Relaxed surfaces of ScZr11N16 (Cm)

Miller indices refer to the conventional cell with roughly a = 11.4 Å, b = 6.5 Å, c = 10.6 Å, beta = 105.0°. A slab's termination, or an adsorbate's site, needn't be the most stable one. Unless it was free, the lattice is the bulk crystal's, which may come from another functional.

A (20-3) slab (48 N, 3 Sc and 33 Zr atoms), relaxed in r2SCAN with the first 44 atoms held:
84
Lattice="6.4876 0 0 3.2438 17.6431 0 0 0 23.9496" pbc="T T F"
N 1.623 0.243 6.297
N 4.864 0.243 6.297
N 6.488 9.05 6.304
N 3.244 9.094 6.3
Zr 3.244 1.419 6.837
Zr 6.488 1.411 6.824
Zr 4.858 10.202 6.842
Zr 8.117 10.202 6.842
N 1.63 3.145 7.03
N 4.858 3.145 7.03
N 3.244 11.982 7.045
N 6.488 11.991 7.029
Zr 3.244 4.529 7.526
Zr 4.865 13.313 7.524
Zr 8.11 13.313 7.524
Zr 6.488 4.506 7.553
N 1.609 6.073 7.821
N 4.878 6.073 7.821
N 3.244 14.926 7.813
N 6.488 14.926 7.812
Zr 6.488 7.77 7.946
Zr 4.867 16.614 7.939
Zr 8.108 16.614 7.939
Sc 3.244 7.771 7.981
N 6.488 0.271 8.547
N 3.244 0.267 8.553
N 4.88 9.081 8.566
N 8.095 9.081 8.566
N 3.244 4.366 9.566
N 6.488 4.385 9.578
N 4.864 13.196 9.571
N 8.111 13.196 9.571
Zr 1.615 5.641 10.136
Zr 4.872 5.641 10.136
Zr 3.244 14.494 10.129
Zr 6.488 14.482 10.122
N 3.244 7.323 10.308
N 6.488 7.319 10.295
N 4.864 16.131 10.278
N 8.111 16.131 10.278
Zr 6.488 0.051 10.725
Zr 1.628 8.813 10.699
Zr 4.86 8.813 10.699
Zr 3.244 0 10.757
N 3.244 10.367 11.147
N 6.488 10.371 11.148
N 1.637 1.506 11.152
N 4.851 1.506 11.152
Zr 3.244 3.109 11.323
Sc 6.488 3.131 11.345
Zr 4.866 11.937 11.328
Zr 8.109 11.937 11.328
N 1.636 4.456 11.867
N 4.851 4.456 11.867
N 3.244 13.289 11.864
N 6.488 13.293 11.863
N 1.621 8.566 12.886
N 4.866 8.566 12.886
N 3.244 17.376 12.868
N 6.488 17.405 12.887
Zr 1.627 1.029 13.512
Zr 4.86 1.029 13.512
Zr 3.244 9.853 13.518
Zr 6.488 9.861 13.519
N 3.244 2.725 13.622
N 4.867 11.534 13.614
N 8.108 11.534 13.614
N 6.488 2.723 13.664
Zr 1.615 4.317 13.881
Zr 4.872 4.317 13.881
Zr 3.244 13.155 13.906
Zr 6.488 13.187 13.902
N 3.244 5.682 14.402
N 6.488 5.687 14.395
N 4.854 14.472 14.408
N 8.121 14.472 14.408
Zr 1.621 7.409 14.606
Zr 4.866 7.409 14.606
Zr 3.244 16.237 14.606
Sc 6.488 16.229 14.645
N 3.244 8.581 15.142
N 6.488 8.583 15.143
N 4.843 17.399 15.132
N 8.132 17.399 15.132

A (20-3) slab (48 N, 3 Sc and 33 Zr atoms), relaxed in r2SCAN with the first 44 atoms held:
84
Lattice="6.4876 0 0 3.2438 17.6431 0 0 0 23.9496" pbc="T T F"
N 3.244 8.578 6.307
N 6.488 8.579 6.307
N 4.844 17.39 6.318
N 8.132 17.39 6.318
Zr 1.621 7.409 6.84
Zr 4.866 7.409 6.84
Zr 3.244 16.233 6.843
Sc 6.488 16.225 6.801
N 3.244 5.672 7.032
N 6.488 5.677 7.04
N 4.854 14.46 7.031
N 8.121 14.46 7.031
Zr 1.617 4.307 7.542
Zr 4.871 4.307 7.542
Zr 3.244 13.14 7.519
Zr 6.488 13.172 7.524
N 3.244 2.723 7.807
N 6.488 2.722 7.775
N 4.867 11.534 7.823
N 8.108 11.534 7.823
Zr 1.629 1.026 7.947
Zr 4.859 1.026 7.947
Zr 3.244 9.849 7.945
Zr 6.488 9.856 7.946
N 1.622 8.555 8.561
N 4.866 8.555 8.561
N 3.244 17.366 8.578
N 6.488 17.395 8.559
N 1.64 4.447 9.566
N 4.847 4.447 9.566
N 3.244 13.274 9.576
N 6.488 13.277 9.578
Zr 3.244 3.163 10.133
Sc 6.488 3.168 10.096
Zr 4.864 11.988 10.131
Zr 8.111 11.988 10.131
N 1.634 1.477 10.279
N 4.853 1.477 10.279
N 3.244 10.335 10.289
N 6.488 10.337 10.286
Zr 3.244 0 10.693
Zr 6.488 0.051 10.724
Zr 1.628 8.813 10.75
Zr 4.86 8.813 10.75
N 3.244 7.29 11.139
N 6.488 7.284 11.142
N 4.865 16.088 11.164
N 8.11 16.088 11.164
Zr 1.613 5.682 11.318
Zr 4.875 5.682 11.318
Zr 3.244 14.546 11.326
Zr 6.488 14.533 11.334
N 3.244 4.351 11.872
N 6.488 4.361 11.854
N 4.865 13.17 11.872
N 8.11 13.17 11.872
N 3.244 0.25 12.894
N 6.488 0.254 12.901
N 4.882 9.065 12.88
N 8.094 9.065 12.88
Sc 3.244 7.761 13.476
Zr 6.488 7.759 13.516
Zr 4.867 16.603 13.526
Zr 8.108 16.603 13.526
N 1.608 6.064 13.612
N 4.879 6.064 13.612
N 3.244 14.923 13.624
N 6.488 14.922 13.626
Zr 3.244 4.51 13.898
Zr 6.488 4.484 13.868
Zr 4.865 13.293 13.902
Zr 8.11 13.293 13.902
N 1.63 3.126 14.406
N 4.858 3.126 14.406
N 3.244 11.963 14.395
N 6.488 11.974 14.412
Zr 3.244 1.411 14.61
Zr 6.488 1.402 14.623
Zr 4.858 10.193 14.605
Zr 8.117 10.193 14.605
N 6.488 9.035 15.146
N 3.244 9.081 15.146
N 1.624 0.232 15.154
N 4.864 0.232 15.154

A (20-3) slab with F added as an adsorbate (1 F, 48 N, 3 Sc and 33 Zr atoms), relaxed in r2SCAN with the first 44 atoms held:
85
Lattice="6.4876 0 0 3.2438 17.6431 0 0 0 23.9496" pbc="T T F"
N 1.623 0.243 6.297
N 4.864 0.243 6.297
N 6.488 9.05 6.304
N 3.244 9.094 6.3
Zr 3.244 1.419 6.837
Zr 6.488 1.411 6.824
Zr 4.858 10.202 6.842
Zr 8.117 10.202 6.842
N 1.63 3.145 7.03
N 4.858 3.145 7.03
N 3.244 11.982 7.045
N 6.488 11.991 7.029
Zr 3.244 4.529 7.526
Zr 4.865 13.313 7.524
Zr 8.11 13.313 7.524
Zr 6.488 4.506 7.553
N 1.609 6.073 7.821
N 4.878 6.073 7.821
N 3.244 14.926 7.813
N 6.488 14.926 7.812
Zr 6.488 7.77 7.946
Zr 4.867 16.614 7.939
Zr 8.108 16.614 7.939
Sc 3.244 7.771 7.981
N 6.488 0.271 8.547
N 3.244 0.267 8.553
N 4.88 9.081 8.566
N 8.095 9.081 8.566
N 3.244 4.366 9.566
N 6.488 4.385 9.578
N 4.864 13.196 9.571
N 8.111 13.196 9.571
Zr 1.615 5.641 10.136
Zr 4.872 5.641 10.136
Zr 3.244 14.494 10.129
Zr 6.488 14.482 10.122
N 3.244 7.323 10.308
N 6.488 7.319 10.295
N 4.864 16.131 10.278
N 8.111 16.131 10.278
Zr 6.488 0.051 10.725
Zr 1.628 8.813 10.699
Zr 4.86 8.813 10.699
Zr 3.244 0 10.757
N 3.244 10.315 11.13
N 6.488 10.373 11.114
N 1.636 1.505 11.153
N 4.851 1.505 11.153
Zr 3.244 3.106 11.319
Sc 6.488 3.128 11.343
Zr 4.892 11.935 11.33
Zr 8.084 11.935 11.33
N 3.244 13.321 11.839
N 1.636 4.451 11.867
N 4.851 4.451 11.867
N 6.488 13.265 11.877
N 4.913 8.603 12.911
N 8.062 8.603 12.911
N 3.244 17.364 12.866
N 6.488 17.398 12.883
Zr 1.626 1.015 13.512
Zr 4.861 1.015 13.512
Zr 3.244 9.863 13.452
N 4.764 11.534 13.493
N 8.211 11.534 13.493
N 3.244 2.711 13.623
N 6.488 2.708 13.665
Zr 6.488 9.947 13.709
Zr 3.244 13.12 13.849
Zr 1.615 4.302 13.88
Zr 4.872 4.302 13.88
Zr 6.488 13.121 14.037
N 3.244 5.668 14.389
N 6.488 5.665 14.378
N 4.868 14.464 14.411
N 8.107 14.464 14.411
Zr 1.625 7.399 14.589
Zr 4.863 7.399 14.589
Zr 3.244 16.207 14.601
Sc 6.488 16.192 14.627
N 3.244 8.561 15.118
N 4.844 17.374 15.128
N 8.131 17.374 15.128
N 6.488 8.512 15.197
F 6.488 11.522 15.404

A (20-3) slab with F added as an adsorbate (1 F, 48 N, 3 Sc and 33 Zr atoms), relaxed in r2SCAN with the first 44 atoms held:
85
Lattice="6.4876 0 0 3.2438 17.6431 0 0 0 23.9496" pbc="T T F"
N 3.244 8.578 6.307
N 6.488 8.579 6.307
N 4.844 17.39 6.318
N 8.132 17.39 6.318
Zr 1.621 7.409 6.84
Zr 4.866 7.409 6.84
Zr 3.244 16.233 6.843
Sc 6.488 16.225 6.801
N 3.244 5.672 7.032
N 6.488 5.677 7.04
N 4.854 14.46 7.031
N 8.121 14.46 7.031
Zr 1.617 4.307 7.542
Zr 4.871 4.307 7.542
Zr 3.244 13.14 7.519
Zr 6.488 13.172 7.524
N 3.244 2.723 7.807
N 6.488 2.722 7.775
N 4.867 11.534 7.823
N 8.108 11.534 7.823
Zr 1.629 1.026 7.947
Zr 4.859 1.026 7.947
Zr 3.244 9.849 7.945
Zr 6.488 9.856 7.946
N 1.622 8.555 8.561
N 4.866 8.555 8.561
N 3.244 17.366 8.578
N 6.488 17.395 8.559
N 1.64 4.447 9.566
N 4.847 4.447 9.566
N 3.244 13.274 9.576
N 6.488 13.277 9.578
Zr 3.244 3.163 10.133
Sc 6.488 3.168 10.096
Zr 4.864 11.988 10.131
Zr 8.111 11.988 10.131
N 1.634 1.477 10.279
N 4.853 1.477 10.279
N 3.244 10.335 10.289
N 6.488 10.337 10.286
Zr 3.244 0 10.693
Zr 6.488 0.051 10.724
Zr 1.628 8.813 10.75
Zr 4.86 8.813 10.75
N 3.243 7.292 11.139
N 6.488 7.286 11.141
N 4.865 16.089 11.132
N 8.113 16.142 11.145
Zr 1.613 5.686 11.314
Zr 4.875 5.686 11.314
Zr 3.267 14.548 11.328
Zr 6.46 14.533 11.337
N 8.109 13.14 11.846
N 3.244 4.358 11.87
N 6.487 4.368 11.853
N 4.864 13.2 11.886
N 0.046 0.221 12.922
N 3.197 0.216 12.917
N 4.883 9.074 12.876
N 8.094 9.078 12.879
Sc 3.244 7.777 13.475
Zr 6.489 7.777 13.518
N 3.138 14.925 13.497
N 6.591 14.923 13.503
Zr 8.107 16.592 13.456
N 1.609 6.08 13.614
N 4.879 6.08 13.614
Zr 4.866 16.518 13.712
Zr 8.111 13.332 13.846
Zr 3.243 4.527 13.897
Zr 6.488 4.502 13.868
Zr 4.866 13.356 14.038
N 4.858 3.142 14.393
N 1.63 3.15 14.388
N 3.259 11.979 14.399
N 6.471 11.987 14.412
Zr 3.246 1.423 14.593
Zr 6.481 1.415 14.605
Zr 4.86 10.23 14.589
Zr 8.117 10.225 14.6
N 4.862 0.254 15.127
N 3.245 9.11 15.14
N 6.489 9.063 15.142
N 1.622 0.307 15.207
F 4.86 14.951 15.408
